Relaxed structures: P4/nmm CaHBr(001) on Cmc21 Bi2SiO5(100)

2 cells of CaHBr(001) on 1 of Bi2SiO5(100), with [1-10] along [001]; the film is strained by +0.7% and −2.2% in the plane and +1.2% along its normal. The learned potential PET-MAD placed the film on the substrate, for up to three pairs of terminations. DFT then relaxed up to 6 Å on each side of the interface, with the rest of the substrate held and the rest of the film rigid, and the same atoms of each slab alone.

The interface (12 Bi, 12 Br, 12 Ca, 12 H, 30 O and 6 Si atoms), relaxed in r2SCAN+rVV10:
84
Lattice="5.3101 0 0 0 5.467 0 0 0 60.48" pbc="T T F"
O 4.332 0.545 7.438
O 1.677 4.925 7.438
Bi 2.576 0.997 8.426
Bi 5.229 4.471 8.425
O 0.497 0.622 9.862
O 3.154 4.851 9.865
O 4.14 2.574 10.768
O 1.484 2.9 10.768
Si 0.269 1.761 10.98
Si 2.924 3.71 10.981
O 0.339 1.185 12.486
O 2.995 4.289 12.484
Bi 2.676 1.211 13.499
Bi 0.021 4.256 13.499
O 4.106 0.052 14.782
O 1.451 2.681 14.794
O 4.106 2.786 14.794
O 1.451 5.415 14.782
Bi 0.021 1.523 16.077
Bi 2.676 3.944 16.077
O 3.047 1.783 17.182
O 0.392 3.684 17.182
O 1.522 0.13 18.572
Si 2.939 0.979 18.572
Si 0.284 4.488 18.572
O 4.177 5.337 18.572
O 3.047 1.783 19.961
O 0.392 3.684 19.961
Bi 0.021 1.523 21.066
Bi 2.676 3.944 21.066
O 1.451 2.681 22.349
O 4.106 2.786 22.349
O 4.106 0.052 22.361
O 1.451 5.415 22.361
Bi 2.676 1.211 23.644
Bi 0.021 4.256 23.644
O 0.318 1.224 24.636
O 2.973 4.242 24.637
Si 0.31 1.756 26.158
Si 2.965 3.71 26.159
O 1.741 2.587 26.409
O 4.397 2.879 26.41
O 0.053 0.569 27.22
O 2.708 4.898 27.22
Bi 3.367 1.001 28.702
Bi 0.712 4.463 28.701
O 1.505 0.674 29.6
O 4.159 4.788 29.596
Br 4.102 1.437 31.904
Br 1.447 4.014 31.902
Ca 1.447 1.347 33.171
Ca 4.102 4.104 33.172
H 0.118 2.724 34.483
H 2.773 2.726 34.483
H 0.119 5.459 34.464
H 2.773 5.458 34.464
Ca 4.101 1.363 35.767
Ca 1.446 4.087 35.767
Br 1.446 1.358 37.095
Br 4.101 4.091 37.095
Br 4.105 1.357 39.795
Br 1.45 4.09 39.795
Ca 1.449 1.357 41.13
Ca 4.104 4.09 41.13
H 0.121 2.721 42.434
H 2.774 2.725 42.434
H 0.119 5.458 42.434
H 2.776 5.455 42.434
Ca 4.101 1.358 43.738
Ca 1.446 4.092 43.738
Br 1.446 1.358 45.072
Br 4.101 4.091 45.072
Br 4.105 1.357 47.772
Br 1.45 4.09 47.772
Ca 1.445 1.358 49.092
Ca 4.1 4.092 49.092
H 0.116 2.723 50.395
H 2.777 2.726 50.394
H 0.121 5.459 50.394
H 2.771 5.456 50.395
Ca 4.103 1.36 51.69
Ca 1.448 4.094 51.69
Br 1.448 1.361 53.063
Br 4.104 4.094 53.063

The strained slab of P4/nmm CaHBr(001) alone (12 Br, 12 Ca and 12 H atoms), relaxed in r2SCAN+rVV10:
36
Lattice="5.3101 0 0 0 5.467 0 0 0 34.56" pbc="T T F"
Br 4.113 1.355 6.65
Br 1.458 4.089 6.65
Ca 1.458 1.355 8.019
Ca 4.113 4.089 8.019
H 0.131 2.719 9.317
H 2.784 2.72 9.317
H 0.129 5.453 9.317
H 2.786 5.453 9.317
Ca 4.113 1.354 10.62
Ca 1.458 4.087 10.62
Br 1.46 1.352 11.943
Br 4.115 4.085 11.943
Br 4.118 1.351 14.643
Br 1.463 4.084 14.643
Ca 1.462 1.35 15.977
Ca 4.118 4.083 15.977
H 0.134 2.715 17.282
H 2.787 2.719 17.282
H 2.789 5.448 17.282
H 0.132 5.452 17.282
Ca 4.115 1.352 18.585
Ca 1.46 4.085 18.585
Br 1.46 1.352 19.919
Br 4.115 4.085 19.919
Br 4.118 1.351 22.619
Br 1.463 4.084 22.619
Ca 1.458 1.352 23.94
Ca 4.114 4.085 23.94
H 0.13 2.716 25.243
H 2.79 2.719 25.242
H 2.784 5.45 25.243
H 0.135 5.453 25.242
Ca 4.117 1.354 26.538
Ca 1.462 4.087 26.538
Br 1.462 1.354 27.91
Br 4.117 4.088 27.91
